Relaxed structures from a DFT study of these cases:
- a 2-atom Cu cluster on bare θ-TaN(0001), ending in Ta
- a single Cu adatom on bare θ-TaN(0001), ending in Ta
- a 3-atom Cu cluster on bare θ-TaN(0001), ending in Ta
- a 4-atom Cu cluster on bare θ-TaN(0001), ending in Ta
- a 5-atom Cu cluster on bare θ-TaN(0001), ending in Ta
- a 6-atom Cu cluster on bare θ-TaN(0001), ending in Ta

They can include metastable forms and reference structures, such as a clean host or a free molecule. Learned potentials proposed many of the starting structures, and made any amorphous part.

A slab (CuN36Ta48), relaxed in PBEsol with the first 36 atoms held:
85
Lattice="10.1499 0 0 -5.0749 8.79 0 0 0 27.1" pbc="T T F"
Ta 0 0 2
Ta 5.075 0 2
Ta 2.537 1.465 2
Ta 7.612 1.465 2
Ta 0 2.93 2
Ta 5.075 2.93 2
Ta -2.538 4.395 2
Ta 2.537 4.395 2
Ta 0 5.86 2
Ta 5.075 5.86 2
Ta -2.538 7.325 2
Ta 2.537 7.325 2
N 3.383 0 3.44
N 8.458 0 3.44
N 0.846 1.465 3.44
N 5.921 1.465 3.44
N -1.692 2.93 3.44
N 3.383 2.93 3.44
N 0.846 4.395 3.44
N 5.921 4.395 3.44
N -1.692 5.86 3.44
N 3.383 5.86 3.44
N -4.229 7.325 3.44
N 0.846 7.325 3.44
Ta 0 0 4.88
Ta 5.075 0 4.88
Ta 2.537 1.465 4.88
Ta 7.612 1.465 4.88
Ta 0 2.93 4.88
Ta 5.075 2.93 4.88
Ta -2.538 4.395 4.88
Ta 2.537 4.395 4.88
Ta 0 5.86 4.88
Ta 5.075 5.86 4.88
Ta -2.538 7.325 4.88
Ta 2.537 7.325 4.88
N 3.383 -0.001 6.319
N 8.459 0 6.316
N 0.846 1.464 6.317
N 5.92 1.464 6.317
N -1.692 2.93 6.316
N 3.383 2.929 6.317
N 0.845 4.395 6.316
N 5.92 4.394 6.316
N -1.692 5.86 6.317
N 3.383 5.86 6.316
N -4.229 7.325 6.317
N 0.845 7.325 6.317
Ta 0.001 0 7.757
Ta 5.074 0 7.759
Ta 2.537 1.464 7.759
Ta 7.614 1.465 7.755
Ta -0.001 2.931 7.755
Ta 5.074 2.929 7.758
Ta 2.537 4.396 7.755
Ta 7.611 4.394 7.755
Ta -0.001 5.861 7.757
Ta 5.074 5.859 7.755
Ta -2.538 7.325 7.759
Ta 2.538 7.325 7.755
N 0.836 1.469 9.162
N 5.929 1.468 9.162
N 3.382 2.939 9.162
N 8.458 2.929 9.161
N 0.841 4.4 9.165
N 5.916 4.388 9.165
N -1.693 5.848 9.163
N 3.382 5.859 9.161
N 0.854 7.319 9.162
N 5.911 7.319 9.163
N -1.693 8.789 9.179
N 3.39 8.788 9.165
Ta 2.521 1.491 10.617
Ta 7.616 1.461 10.615
Ta -0.001 2.934 10.614
Ta 5.073 2.926 10.624
Ta 2.531 4.396 10.615
Ta 7.606 4.391 10.615
Ta -0.003 5.862 10.623
Ta 5.074 5.853 10.615
Ta -2.554 7.297 10.619
Ta 2.542 7.326 10.614
Ta -5.072 8.789 10.623
Ta 0.03 8.789 10.617
Cu 3.385 0.002 12.536

A slab (CuN36Ta48), relaxed in PBEsol with the first 36 atoms held:
85
Lattice="10.1499 0 0 -5.0749 8.79 0 0 0 27.1" pbc="T T F"
Ta 0 0 2
Ta 5.075 0 2
Ta 2.537 1.465 2
Ta 7.612 1.465 2
Ta 0 2.93 2
Ta 5.075 2.93 2
Ta -2.538 4.395 2
Ta 2.537 4.395 2
Ta 0 5.86 2
Ta 5.075 5.86 2
Ta -2.538 7.325 2
Ta 2.537 7.325 2
N 3.383 0 3.44
N 8.458 0 3.44
N 0.846 1.465 3.44
N 5.921 1.465 3.44
N -1.692 2.93 3.44
N 3.383 2.93 3.44
N 0.846 4.395 3.44
N 5.921 4.395 3.44
N -1.692 5.86 3.44
N 3.383 5.86 3.44
N -4.229 7.325 3.44
N 0.846 7.325 3.44
Ta 0 0 4.88
Ta 5.075 0 4.88
Ta 2.537 1.465 4.88
Ta 7.612 1.465 4.88
Ta 0 2.93 4.88
Ta 5.075 2.93 4.88
Ta -2.538 4.395 4.88
Ta 2.537 4.395 4.88
Ta 0 5.86 4.88
Ta 5.075 5.86 4.88
Ta -2.538 7.325 4.88
Ta 2.537 7.325 4.88
N 3.384 0 6.317
N 8.458 0.001 6.316
N 0.845 1.465 6.317
N 5.921 1.466 6.319
N -1.693 2.93 6.319
N 3.384 2.93 6.316
N 0.845 4.395 6.317
N 5.921 4.394 6.319
N -1.692 5.86 6.316
N 3.384 5.86 6.317
N -4.229 7.325 6.317
N 0.846 7.326 6.317
Ta 0 0 7.755
Ta 5.075 0.001 7.758
Ta 2.537 1.465 7.755
Ta 7.612 1.465 7.76
Ta -0.002 2.93 7.758
Ta 5.075 2.93 7.76
Ta -2.538 4.395 7.761
Ta 2.537 4.395 7.755
Ta 0 5.86 7.755
Ta 5.076 5.859 7.758
Ta -2.538 7.326 7.755
Ta 2.537 7.325 7.755
N 0.848 1.466 9.163
N 5.918 1.461 9.172
N -1.687 2.93 9.172
N 3.371 2.93 9.159
N 0.848 4.394 9.163
N 5.918 4.4 9.172
N -1.686 5.871 9.159
N 3.383 5.862 9.163
N -4.231 7.327 9.163
N 0.844 7.323 9.163
N -1.693 8.788 9.163
N 3.389 8.779 9.159
Ta 10.148 0 10.614
Ta 7.624 1.446 10.624
Ta 2.538 1.467 10.615
Ta 0.01 2.93 10.62
Ta 5.053 2.93 10.625
Ta -2.526 4.415 10.625
Ta 2.538 4.393 10.614
Ta -0.002 5.86 10.614
Ta 5.07 5.869 10.62
Ta -2.537 7.324 10.614
Ta 2.538 7.327 10.615
Ta -0.005 8.782 10.62
Cu 6.766 2.929 12.551

A slab (CuN36Ta48, net moment 7.8 μB), relaxed in r2SCAN+rVV10 with the first 36 atoms held:
85
Lattice="10.1499 0 0 -5.0749 8.79 0 0 0 27.1" pbc="T T F"
Ta 0 0 2
Ta 5.075 0 2
Ta 2.537 1.465 2
Ta 7.612 1.465 2
Ta 0 2.93 2
Ta 5.075 2.93 2
Ta -2.538 4.395 2
Ta 2.537 4.395 2
Ta 0 5.86 2
Ta 5.075 5.86 2
Ta -2.538 7.325 2
Ta 2.537 7.325 2
N 3.383 0 3.44
N 8.458 0 3.44
N 0.846 1.465 3.44
N 5.921 1.465 3.44
N -1.692 2.93 3.44
N 3.383 2.93 3.44
N 0.846 4.395 3.44
N 5.921 4.395 3.44
N -1.692 5.86 3.44
N 3.383 5.86 3.44
N -4.229 7.325 3.44
N 0.846 7.325 3.44
Ta 0 0 4.88
Ta 5.075 0 4.88
Ta 2.537 1.465 4.88
Ta 7.612 1.465 4.88
Ta 0 2.93 4.88
Ta 5.075 2.93 4.88
Ta -2.538 4.395 4.88
Ta 2.537 4.395 4.88
Ta 0 5.86 4.88
Ta 5.075 5.86 4.88
Ta -2.538 7.325 4.88
Ta 2.537 7.325 4.88
N 3.383 0 6.325
N 8.458 0 6.322
N 0.846 1.465 6.322
N 5.92 1.465 6.322
N -1.692 2.93 6.322
N 3.383 2.929 6.322
N 0.845 4.395 6.322
N 5.92 4.395 6.322
N -1.692 5.86 6.322
N 3.383 5.86 6.322
N -4.229 7.325 6.322
N 0.845 7.325 6.322
Ta 0 0 7.769
Ta 5.074 0 7.77
Ta 2.538 1.464 7.77
Ta 7.613 1.465 7.768
Ta -0.001 2.931 7.768
Ta 5.075 2.93 7.769
Ta 2.537 4.396 7.768
Ta 7.612 4.394 7.768
Ta 0 5.86 7.769
Ta 5.074 5.859 7.768
Ta -2.537 7.326 7.771
Ta 2.538 7.325 7.768
N 3.383 0 9.194
N 8.463 -0.001 9.181
N 0.838 1.469 9.178
N 5.928 1.469 9.178
N -1.692 2.93 9.179
N 3.383 2.938 9.178
N 0.843 4.399 9.181
N 5.918 4.39 9.181
N -1.692 5.851 9.178
N 3.383 5.86 9.179
N 0.853 7.32 9.178
N 5.913 7.321 9.178
Ta 5.106 0 10.646
Ta 2.522 1.492 10.646
Ta 7.615 1.462 10.645
Ta 0 2.934 10.645
Ta 2.533 4.396 10.645
Ta 7.608 4.394 10.645
Ta 5.076 5.856 10.645
Ta -2.553 7.298 10.647
Ta 2.54 7.327 10.645
Ta 0.001 -0.001 10.653
Ta 5.074 2.928 10.653
Ta -0.001 5.861 10.653
Cu 3.385 0.002 12.57

A slab (CuN36Ta48), relaxed in RPBE with the first 36 atoms held:
85
Lattice="10.1499 0 0 -5.0749 8.79 0 0 0 27.1" pbc="T T F"
Ta 0 0 2
Ta 5.075 0 2
Ta 2.537 1.465 2
Ta 7.612 1.465 2
Ta 0 2.93 2
Ta 5.075 2.93 2
Ta -2.538 4.395 2
Ta 2.537 4.395 2
Ta 0 5.86 2
Ta 5.075 5.86 2
Ta -2.538 7.325 2
Ta 2.537 7.325 2
N 3.383 0 3.44
N 8.458 0 3.44
N 0.846 1.465 3.44
N 5.921 1.465 3.44
N -1.692 2.93 3.44
N 3.383 2.93 3.44
N 0.846 4.395 3.44
N 5.921 4.395 3.44
N -1.692 5.86 3.44
N 3.383 5.86 3.44
N -4.229 7.325 3.44
N 0.846 7.325 3.44
Ta 0 0 4.88
Ta 5.075 0 4.88
Ta 2.537 1.465 4.88
Ta 7.612 1.465 4.88
Ta 0 2.93 4.88
Ta 5.075 2.93 4.88
Ta -2.538 4.395 4.88
Ta 2.537 4.395 4.88
Ta 0 5.86 4.88
Ta 5.075 5.86 4.88
Ta -2.538 7.325 4.88
Ta 2.537 7.325 4.88
N 3.383 0 6.347
N 8.459 0 6.345
N 0.846 1.465 6.345
N 5.92 1.465 6.345
N -1.692 2.93 6.345
N 3.383 2.93 6.345
N 0.845 4.396 6.345
N 5.92 4.394 6.345
N -1.692 5.861 6.345
N 3.383 5.86 6.345
N -4.229 7.325 6.345
N 0.845 7.326 6.345
Ta 0.001 0 7.813
Ta 5.074 0 7.815
Ta 2.538 1.464 7.815
Ta 7.613 1.465 7.811
Ta -0.001 2.931 7.811
Ta 5.074 2.929 7.813
Ta 2.537 4.396 7.811
Ta 7.612 4.394 7.811
Ta -0.001 5.861 7.813
Ta 5.074 5.859 7.811
Ta -2.537 7.326 7.815
Ta 2.538 7.325 7.811
N 8.464 0 9.249
N 0.838 1.47 9.247
N 5.929 1.469 9.247
N -1.692 2.93 9.245
N 3.382 2.939 9.247
N 0.843 4.4 9.249
N 5.918 4.39 9.249
N -1.692 5.851 9.247
N 3.383 5.86 9.245
N 0.854 7.321 9.247
N 5.913 7.32 9.247
N 3.383 0 9.261
Ta 0.004 0 10.738
Ta 5.103 0 10.733
Ta 2.523 1.489 10.733
Ta 7.617 1.462 10.729
Ta 0 2.936 10.729
Ta 5.073 2.927 10.738
Ta 2.532 4.398 10.728
Ta 7.607 4.392 10.729
Ta -0.002 5.864 10.738
Ta 5.075 5.854 10.729
Ta -2.551 7.301 10.733
Ta 2.542 7.328 10.729
Cu 3.384 0.001 12.74

A slab (Cu2N36Ta48), relaxed in PBEsol with the first 36 atoms held:
86
Lattice="10.1499 0 0 -5.0749 8.79 0 0 0 27.1" pbc="T T F"
Ta 0 0 2
Ta 5.075 0 2
Ta 2.537 1.465 2
Ta 7.612 1.465 2
Ta 0 2.93 2
Ta 5.075 2.93 2
Ta -2.538 4.395 2
Ta 2.537 4.395 2
Ta 0 5.86 2
Ta 5.075 5.86 2
Ta -2.538 7.325 2
Ta 2.537 7.325 2
N 3.383 0 3.44
N 8.458 0 3.44
N 0.846 1.465 3.44
N 5.921 1.465 3.44
N -1.692 2.93 3.44
N 3.383 2.93 3.44
N 0.846 4.395 3.44
N 5.921 4.395 3.44
N -1.692 5.86 3.44
N 3.383 5.86 3.44
N -4.229 7.325 3.44
N 0.846 7.325 3.44
Ta 0 0 4.88
Ta 5.075 0 4.88
Ta 2.537 1.465 4.88
Ta 7.612 1.465 4.88
Ta 0 2.93 4.88
Ta 5.075 2.93 4.88
Ta -2.538 4.395 4.88
Ta 2.537 4.395 4.88
Ta 0 5.86 4.88
Ta 5.075 5.86 4.88
Ta -2.538 7.325 4.88
Ta 2.537 7.325 4.88
N 3.383 0 6.316
N 8.458 0 6.316
N 0.846 1.465 6.318
N 5.922 1.465 6.316
N -1.692 2.931 6.316
N 3.383 2.929 6.316
N 0.846 4.395 6.316
N 5.92 4.395 6.317
N -1.693 5.861 6.316
N 3.383 5.859 6.316
N -4.229 7.325 6.318
N 0.847 7.325 6.316
Ta 0.001 0 7.756
Ta 5.078 0 7.754
Ta 2.537 1.464 7.759
Ta 7.612 1.466 7.757
Ta -0.001 2.931 7.759
Ta 5.075 2.929 7.755
Ta -2.539 4.396 7.757
Ta 2.536 4.394 7.757
Ta 0 5.861 7.754
Ta 5.074 5.859 7.759
Ta -2.538 7.326 7.759
Ta 2.537 7.324 7.756
N 3.397 0 9.163
N 8.444 0 9.158
N 0.844 1.477 9.174
N 5.927 1.465 9.165
N 3.387 2.929 9.163
N 8.448 2.939 9.167
N 0.844 4.403 9.162
N 5.92 4.387 9.163
N -1.688 5.861 9.162
N 3.372 5.852 9.166
N 0.852 7.327 9.163
N 5.919 7.313 9.174
Ta 5.088 0.001 10.614
Ta 10.117 0 10.607
Ta 2.566 1.468 10.627
Ta 7.617 1.474 10.624
Ta 5.073 2.923 10.618
Ta -0.013 2.959 10.623
Ta -2.541 4.41 10.625
Ta 2.534 4.38 10.624
Ta 5.061 5.831 10.622
Ta -0.001 5.869 10.615
Ta -2.509 7.322 10.627
Ta 2.541 7.318 10.623
Cu 0.854 1.325 12.552
Cu -4.229 7.462 12.551

A slab (Cu2N36Ta48, net moment 7.2 μB), relaxed in r2SCAN+rVV10 with the first 36 atoms held:
86
Lattice="10.1499 0 0 -5.0749 8.79 0 0 0 27.1" pbc="T T F"
Ta 0 0 2
Ta 5.075 0 2
Ta 2.537 1.465 2
Ta 7.612 1.465 2
Ta 0 2.93 2
Ta 5.075 2.93 2
Ta -2.538 4.395 2
Ta 2.537 4.395 2
Ta 0 5.86 2
Ta 5.075 5.86 2
Ta -2.538 7.325 2
Ta 2.537 7.325 2
N 3.383 0 3.44
N 8.458 0 3.44
N 0.846 1.465 3.44
N 5.921 1.465 3.44
N -1.692 2.93 3.44
N 3.383 2.93 3.44
N 0.846 4.395 3.44
N 5.921 4.395 3.44
N -1.692 5.86 3.44
N 3.383 5.86 3.44
N -4.229 7.325 3.44
N 0.846 7.325 3.44
Ta 0 0 4.88
Ta 5.075 0 4.88
Ta 2.537 1.465 4.88
Ta 7.612 1.465 4.88
Ta 0 2.93 4.88
Ta 5.075 2.93 4.88
Ta -2.538 4.395 4.88
Ta 2.537 4.395 4.88
Ta 0 5.86 4.88
Ta 5.075 5.86 4.88
Ta -2.538 7.325 4.88
Ta 2.537 7.325 4.88
N 3.382 0 6.322
N 8.458 0 6.322
N 0.846 1.465 6.324
N 5.921 1.465 6.322
N -1.692 2.931 6.322
N 3.382 2.929 6.322
N 0.846 4.395 6.323
N 5.921 4.395 6.323
N -1.693 5.861 6.322
N 3.383 5.859 6.322
N -4.229 7.325 6.324
N 0.847 7.324 6.322
Ta 0.001 0 7.768
Ta 5.077 0 7.766
Ta 2.537 1.464 7.771
Ta 7.612 1.466 7.768
Ta -0.001 2.931 7.77
Ta 5.075 2.93 7.767
Ta -2.539 4.396 7.769
Ta 2.536 4.394 7.768
Ta 0 5.86 7.766
Ta 5.074 5.86 7.769
Ta -2.538 7.326 7.771
Ta 2.537 7.324 7.768
N 3.397 0 9.179
N 8.446 0 9.174
N 0.846 1.476 9.19
N 5.926 1.464 9.181
N 3.386 2.929 9.18
N 8.448 2.937 9.182
N 0.844 4.402 9.18
N 5.919 4.389 9.18
N -1.688 5.862 9.18
N 3.373 5.853 9.182
N 0.851 7.324 9.181
N 5.921 7.314 9.19
Ta 5.082 0.001 10.642
Ta 5.068 2.927 10.645
Ta -0.013 2.954 10.649
Ta 5.059 5.834 10.648
Ta -0.007 5.864 10.645
Ta 5.046 8.789 10.634
Ta 2.57 1.472 10.657
Ta 7.62 1.471 10.652
Ta -2.54 4.403 10.655
Ta 2.534 4.388 10.655
Ta -2.506 7.318 10.657
Ta 2.543 7.32 10.653
Cu 0.849 1.326 12.589
Cu -4.234 7.447 12.589

A slab (Cu2N36Ta48), relaxed in RPBE with the first 36 atoms held:
86
Lattice="10.1499 0 0 -5.0749 8.79 0 0 0 27.1" pbc="T T F"
Ta 0 0 2
Ta 5.075 0 2
Ta 2.537 1.465 2
Ta 7.612 1.465 2
Ta 0 2.93 2
Ta 5.075 2.93 2
Ta -2.538 4.395 2
Ta 2.537 4.395 2
Ta 0 5.86 2
Ta 5.075 5.86 2
Ta -2.538 7.325 2
Ta 2.537 7.325 2
N 3.383 0 3.44
N 8.458 0 3.44
N 0.846 1.465 3.44
N 5.921 1.465 3.44
N -1.692 2.93 3.44
N 3.383 2.93 3.44
N 0.846 4.395 3.44
N 5.921 4.395 3.44
N -1.692 5.86 3.44
N 3.383 5.86 3.44
N -4.229 7.325 3.44
N 0.846 7.325 3.44
Ta 0 0 4.88
Ta 5.075 0 4.88
Ta 2.537 1.465 4.88
Ta 7.612 1.465 4.88
Ta 0 2.93 4.88
Ta 5.075 2.93 4.88
Ta -2.538 4.395 4.88
Ta 2.537 4.395 4.88
Ta 0 5.86 4.88
Ta 5.075 5.86 4.88
Ta -2.538 7.325 4.88
Ta 2.537 7.325 4.88
N 3.382 0 6.345
N 8.459 0 6.345
N 0.845 1.465 6.346
N 5.922 1.465 6.344
N -1.692 2.931 6.345
N 3.382 2.929 6.345
N 0.846 4.395 6.345
N 5.92 4.396 6.345
N -1.693 5.861 6.345
N 3.383 5.859 6.345
N -4.229 7.325 6.346
N 0.847 7.325 6.344
Ta 0.001 0 7.815
Ta 5.077 0 7.808
Ta 2.536 1.464 7.815
Ta 7.613 1.466 7.812
Ta -0.001 2.931 7.813
Ta 5.075 2.929 7.809
Ta -2.539 4.396 7.812
Ta 2.536 4.394 7.812
Ta 0 5.861 7.81
Ta 5.074 5.859 7.813
Ta -2.539 7.326 7.815
Ta 2.538 7.324 7.812
N 3.396 0 9.248
N 8.448 0 9.245
N 5.927 1.465 9.247
N 3.386 2.928 9.247
N 8.449 2.939 9.249
N 0.844 4.403 9.246
N 5.919 4.388 9.245
N -1.689 5.863 9.247
N 3.373 5.851 9.249
N 0.852 7.326 9.247
N 0.844 1.475 9.259
N 5.919 7.315 9.259
Ta 5.086 0.001 10.724
Ta 10.123 0 10.733
Ta 2.564 1.469 10.744
Ta 7.616 1.472 10.737
Ta 5.074 2.924 10.729
Ta -0.015 2.959 10.732
Ta -2.541 4.407 10.737
Ta 2.534 4.383 10.737
Ta 5.06 5.831 10.732
Ta -0.002 5.866 10.73
Ta -2.511 7.321 10.744
Ta 2.541 7.318 10.737
Cu 0.838 1.366 12.759
Cu -4.244 7.419 12.759

A slab (Cu3N36Ta48), relaxed in PBEsol with the first 36 atoms held:
87
Lattice="10.1499 0 0 -5.0749 8.79 0 0 0 27.1" pbc="T T F"
Ta 0 0 2
Ta 5.075 0 2
Ta 2.537 1.465 2
Ta 7.612 1.465 2
Ta 0 2.93 2
Ta 5.075 2.93 2
Ta -2.538 4.395 2
Ta 2.537 4.395 2
Ta 0 5.86 2
Ta 5.075 5.86 2
Ta -2.538 7.325 2
Ta 2.537 7.325 2
N 3.383 0 3.44
N 8.458 0 3.44
N 0.846 1.465 3.44
N 5.921 1.465 3.44
N -1.692 2.93 3.44
N 3.383 2.93 3.44
N 0.846 4.395 3.44
N 5.921 4.395 3.44
N -1.692 5.86 3.44
N 3.383 5.86 3.44
N -4.229 7.325 3.44
N 0.846 7.325 3.44
Ta 0 0 4.88
Ta 5.075 0 4.88
Ta 2.537 1.465 4.88
Ta 7.612 1.465 4.88
Ta 0 2.93 4.88
Ta 5.075 2.93 4.88
Ta -2.538 4.395 4.88
Ta 2.537 4.395 4.88
Ta 0 5.86 4.88
Ta 5.075 5.86 4.88
Ta -2.538 7.325 4.88
Ta 2.537 7.325 4.88
N 3.384 0 6.316
N 8.458 0 6.317
N 0.846 1.465 6.317
N 5.922 1.465 6.316
N -1.692 2.931 6.316
N 3.383 2.929 6.316
N 0.845 4.394 6.316
N 5.92 4.396 6.316
N -1.692 5.861 6.316
N 3.383 5.859 6.316
N -4.229 7.325 6.317
N 0.847 7.325 6.316
Ta 0 0 7.754
Ta 5.077 0 7.755
Ta 2.538 1.464 7.758
Ta 7.613 1.467 7.758
Ta -0.002 2.93 7.758
Ta 5.075 2.93 7.754
Ta -2.539 4.397 7.755
Ta 2.536 4.393 7.756
Ta 0 5.86 7.754
Ta 5.073 5.86 7.758
Ta -2.537 7.326 7.758
Ta 2.538 7.324 7.758
N 3.4 0 9.168
N 8.443 0 9.167
N 0.853 1.478 9.167
N 5.921 1.469 9.161
N -1.7 2.945 9.168
N 3.386 2.928 9.162
N 0.842 4.397 9.162
N 5.917 4.394 9.161
N 3.375 5.846 9.168
N -1.689 5.862 9.161
N -4.222 7.312 9.167
N 0.846 7.322 9.161
Ta 0 0 10.6
Ta 5.099 0 10.622
Ta 2.566 1.47 10.628
Ta 7.593 1.488 10.628
Ta 5.075 2.93 10.618
Ta -0.01 2.958 10.628
Ta -2.549 4.416 10.621
Ta 2.526 4.375 10.622
Ta 5.065 5.833 10.627
Ta 0 5.86 10.618
Ta -2.509 7.32 10.628
Ta 2.518 7.303 10.627
Cu 8.636 0 12.574
Cu 0.757 1.311 12.574
Cu -4.319 7.479 12.574

A slab (Cu3N36Ta48), relaxed in PBEsol with the first 36 atoms held:
87
Lattice="10.1499 0 0 -5.0749 8.79 0 0 0 27.1" pbc="T T F"
Ta 0 0 2
Ta 5.075 0 2
Ta 2.537 1.465 2
Ta 7.612 1.465 2
Ta 0 2.93 2
Ta 5.075 2.93 2
Ta -2.538 4.395 2
Ta 2.537 4.395 2
Ta 0 5.86 2
Ta 5.075 5.86 2
Ta -2.538 7.325 2
Ta 2.537 7.325 2
N 3.383 0 3.44
N 8.458 0 3.44
N 0.846 1.465 3.44
N 5.921 1.465 3.44
N -1.692 2.93 3.44
N 3.383 2.93 3.44
N 0.846 4.395 3.44
N 5.921 4.395 3.44
N -1.692 5.86 3.44
N 3.383 5.86 3.44
N -4.229 7.325 3.44
N 0.846 7.325 3.44
Ta 0 0 4.88
Ta 5.075 0 4.88
Ta 2.537 1.465 4.88
Ta 7.612 1.465 4.88
Ta 0 2.93 4.88
Ta 5.075 2.93 4.88
Ta -2.538 4.395 4.88
Ta 2.537 4.395 4.88
Ta 0 5.86 4.88
Ta 5.075 5.86 4.88
Ta -2.538 7.325 4.88
Ta 2.537 7.325 4.88
N 3.383 0.001 6.316
N 8.457 -0.001 6.316
N 0.846 1.465 6.317
N 5.921 1.465 6.316
N -1.692 2.93 6.317
N 3.384 2.93 6.316
N 0.846 4.395 6.317
N 5.921 4.395 6.316
N -1.692 5.861 6.316
N 3.383 5.859 6.316
N -4.23 7.326 6.316
N 0.845 7.324 6.316
Ta 5.075 0 7.754
Ta 10.148 0 7.758
Ta 2.538 1.466 7.758
Ta 7.613 1.464 7.758
Ta 0 2.93 7.754
Ta 5.077 2.93 7.755
Ta -2.537 4.396 7.758
Ta 2.538 4.394 7.758
Ta -0.002 5.86 7.758
Ta 5.075 5.86 7.754
Ta -2.539 7.327 7.755
Ta 2.536 7.323 7.755
N 3.386 0.002 9.161
N 0.854 1.452 9.167
N 5.921 1.462 9.161
N 3.4 2.93 9.167
N 8.442 2.93 9.167
N 0.853 4.408 9.167
N 5.921 4.398 9.161
N -1.7 5.874 9.167
N 3.386 5.858 9.161
N 0.842 7.326 9.161
N 5.917 7.324 9.161
N 3.375 8.776 9.168
Ta 5.075 0 10.617
Ta 7.593 1.443 10.628
Ta 2.565 1.459 10.628
Ta 0.001 2.932 10.6
Ta 5.098 2.929 10.621
Ta 2.565 4.4 10.627
Ta 7.594 4.416 10.628
Ta -0.01 5.887 10.627
Ta 5.075 5.86 10.617
Ta -2.551 7.345 10.621
Ta 2.525 7.304 10.621
Ta 5.065 8.763 10.628
Cu 0.756 1.622 12.575
Cu -1.511 2.929 12.575
Cu 0.755 4.242 12.576

A slab (Cu3N36Ta48), relaxed in PBEsol with the first 36 atoms held:
87
Lattice="10.1499 0 0 -5.0749 8.79 0 0 0 27.1" pbc="T T F"
Ta 0 0 2
Ta 5.075 0 2
Ta 2.537 1.465 2
Ta 7.612 1.465 2
Ta 0 2.93 2
Ta 5.075 2.93 2
Ta -2.538 4.395 2
Ta 2.537 4.395 2
Ta 0 5.86 2
Ta 5.075 5.86 2
Ta -2.538 7.325 2
Ta 2.537 7.325 2
N 3.383 0 3.44
N 8.458 0 3.44
N 0.846 1.465 3.44
N 5.921 1.465 3.44
N -1.692 2.93 3.44
N 3.383 2.93 3.44
N 0.846 4.395 3.44
N 5.921 4.395 3.44
N -1.692 5.86 3.44
N 3.383 5.86 3.44
N -4.229 7.325 3.44
N 0.846 7.325 3.44
Ta 0 0 4.88
Ta 5.075 0 4.88
Ta 2.537 1.465 4.88
Ta 7.612 1.465 4.88
Ta 0 2.93 4.88
Ta 5.075 2.93 4.88
Ta -2.538 4.395 4.88
Ta 2.537 4.395 4.88
Ta 0 5.86 4.88
Ta 5.075 5.86 4.88
Ta -2.538 7.325 4.88
Ta 2.537 7.325 4.88
N 3.384 0.001 6.318
N 8.457 0.001 6.316
N 0.846 1.466 6.316
N 5.921 1.465 6.318
N 3.383 2.93 6.318
N 8.457 2.93 6.318
N 0.847 4.395 6.316
N 5.921 4.396 6.318
N -1.693 5.86 6.316
N 3.384 5.859 6.318
N -4.229 7.324 6.316
N 0.846 7.326 6.316
Ta 0 0 7.752
Ta 5.076 0 7.759
Ta 2.537 1.466 7.759
Ta 7.612 1.464 7.759
Ta -0.002 2.93 7.755
Ta 5.075 2.93 7.755
Ta -2.538 4.396 7.759
Ta 2.537 4.394 7.759
Ta 0 5.86 7.752
Ta 5.076 5.861 7.759
Ta -2.537 7.327 7.755
Ta 2.538 7.324 7.755
N 0.838 1.463 9.161
N 5.927 1.452 9.166
N -1.684 2.93 9.171
N 3.369 2.93 9.166
N 0.838 4.396 9.162
N 5.928 4.409 9.167
N -1.687 5.867 9.161
N 3.379 5.867 9.171
N -4.226 7.333 9.161
N 0.848 7.318 9.161
N -1.696 8.784 9.171
N 3.388 8.784 9.162
Ta 0 0 10.609
Ta 2.521 1.452 10.633
Ta 7.632 1.457 10.633
Ta 0.012 2.93 10.616
Ta 5.076 2.932 10.611
Ta -2.519 4.403 10.633
Ta 2.52 4.408 10.633
Ta -0.001 5.861 10.609
Ta 5.072 5.881 10.633
Ta -2.544 7.315 10.615
Ta 2.531 7.335 10.616
Ta -0.003 8.77 10.634
Cu 4.315 1.618 12.603
Cu 6.596 2.93 12.603
Cu 4.315 4.25 12.602

A slab (Cu3N36Ta48, net moment 6.1 μB), relaxed in r2SCAN+rVV10 with the first 36 atoms held:
87
Lattice="10.1499 0 0 -5.0749 8.79 0 0 0 27.1" pbc="T T F"
Ta 0 0 2
Ta 5.075 0 2
Ta 2.537 1.465 2
Ta 7.612 1.465 2
Ta 0 2.93 2
Ta 5.075 2.93 2
Ta -2.538 4.395 2
Ta 2.537 4.395 2
Ta 0 5.86 2
Ta 5.075 5.86 2
Ta -2.538 7.325 2
Ta 2.537 7.325 2
N 3.383 0 3.44
N 8.458 0 3.44
N 0.846 1.465 3.44
N 5.921 1.465 3.44
N -1.692 2.93 3.44
N 3.383 2.93 3.44
N 0.846 4.395 3.44
N 5.921 4.395 3.44
N -1.692 5.86 3.44
N 3.383 5.86 3.44
N -4.229 7.325 3.44
N 0.846 7.325 3.44
Ta 0 0 4.88
Ta 5.075 0 4.88
Ta 2.537 1.465 4.88
Ta 7.612 1.465 4.88
Ta 0 2.93 4.88
Ta 5.075 2.93 4.88
Ta -2.538 4.395 4.88
Ta 2.537 4.395 4.88
Ta 0 5.86 4.88
Ta 5.075 5.86 4.88
Ta -2.538 7.325 4.88
Ta 2.537 7.325 4.88
N 3.384 0 6.321
N 8.458 0 6.322
N 0.846 1.465 6.322
N 5.921 1.465 6.322
N -1.692 2.931 6.321
N 3.383 2.929 6.322
N 0.845 4.395 6.322
N 5.92 4.396 6.322
N -1.692 5.861 6.322
N 3.383 5.859 6.321
N -4.229 7.325 6.322
N 0.846 7.325 6.322
Ta 0 0 7.766
Ta 5.077 0 7.767
Ta 2.538 1.464 7.769
Ta 7.613 1.466 7.769
Ta -0.002 2.93 7.769
Ta 5.075 2.93 7.766
Ta -2.539 4.397 7.767
Ta 2.536 4.393 7.767
Ta 0 5.86 7.766
Ta 5.073 5.86 7.77
Ta -2.537 7.326 7.769
Ta 2.538 7.324 7.77
N 3.398 0 9.183
N 8.444 0 9.184
N 0.853 1.477 9.183
N 5.922 1.468 9.179
N -1.7 2.943 9.183
N 3.385 2.927 9.179
N 0.842 4.395 9.179
N 5.917 4.395 9.179
N 3.375 5.847 9.183
N -1.69 5.863 9.179
N -4.222 7.313 9.184
N 0.847 7.322 9.179
Ta 0 0 10.627
Ta 5.075 2.93 10.647
Ta 0 5.86 10.647
Ta 5.096 0 10.651
Ta 2.565 1.469 10.654
Ta 7.595 1.486 10.655
Ta -0.01 2.956 10.654
Ta -2.548 4.413 10.651
Ta 2.527 4.377 10.651
Ta 5.065 5.834 10.655
Ta -2.51 7.321 10.655
Ta 2.52 7.304 10.655
Cu 8.636 0 12.61
Cu 0.757 1.311 12.61
Cu -4.318 7.479 12.61
